Computed properties of Mo6SnSi (P4/mmm)

Mo6SnSi was built from Fe6AlSi (P4/mmm; itself a constructed crystal) by replacing Fe by Mo, then replacing Al by Sn.

Method
r2SCAN: meta-GGA DFT (our DFT code), gave the structure
PBEsol: plane-wave DFT (our DFT code), relaxed for itself
PET-OMAD-S: machine-learned potential, relaxed for itself

Computing times, on virtual CPUs of a shared AMD EPYC server
Method | k-points | One run
r2SCAN (our DFT code) | 9×9×4 | 57 s on 1 CPU
r2SCAN (VASP) | 9×9×4 | not given
PBEsol (our DFT code) | 9×9×4 | 30 s on 1 CPU
MS0 (VASP) | 9×9×4 | not given
r2SCAN (our DFT code, second run) | 9×9×4 | 26 s on 1 CPU
PET-OMAD-S | n/a | under 1 s on 1 CPU
One run is the wall time to compute the 8-atom cell from scratch, at fixed geometry with those k-points, plus any analysis of its bands, orbitals and charges, which differs between methods.

The cell's proportions changed by 39% as it relaxed. The density of states is a broadened average over interpolated bands, and can be 20% or more from the value at the Fermi level itself.

Properties
Property | r2SCAN | PBEsol | PET-OMAD-S
Formation energy (eV/atom) | 0.119 | 0.075 | 0.099
Volume per atom (Å³) | 15.68 | 15.41 | 15.44
Bulk modulus (GPa) | 235 | 240 | 223
Density of states at E_F (states/eV per atom) | 0.76 | 0.80 | n/a
Shear modulus (GPa) | 67 | 58 | 46
Debye temperature from elasticity (K) | 354 | 331 | 294

It has no band gap in r2SCAN, and the states at the Fermi level are mainly Mo d. Rev-vdW-DF2 in the program VASP has no result, as it relaxes the parent to another structure. The hybrid HSE06 in our DFT code has no result, as it relaxes the parent to another structure.

Stability
At 0 K, PBEsol finds no imaginary vibration at the zone centre, though PET-OMAD-S finds it unstable, with imaginary vibration at the zone centre (down to 34i cm⁻¹). In r2SCAN it is unstable against its elements.

Structure
The crystal is tetragonal (P4/mmm). Its primitive cell in POSCAR format:
Mo6SnSi
1.0
4.3604 0 0
0 4.3604 0
0 0 6.5967
Sn Si Mo
1 1 6
Direct
0.5 0.5 0
0.5 0.5 0.5
0 0 0
0 0 0.5
0 0.5 0.269
0 0.5 0.731
0.5 0 0.269
0.5 0 0.731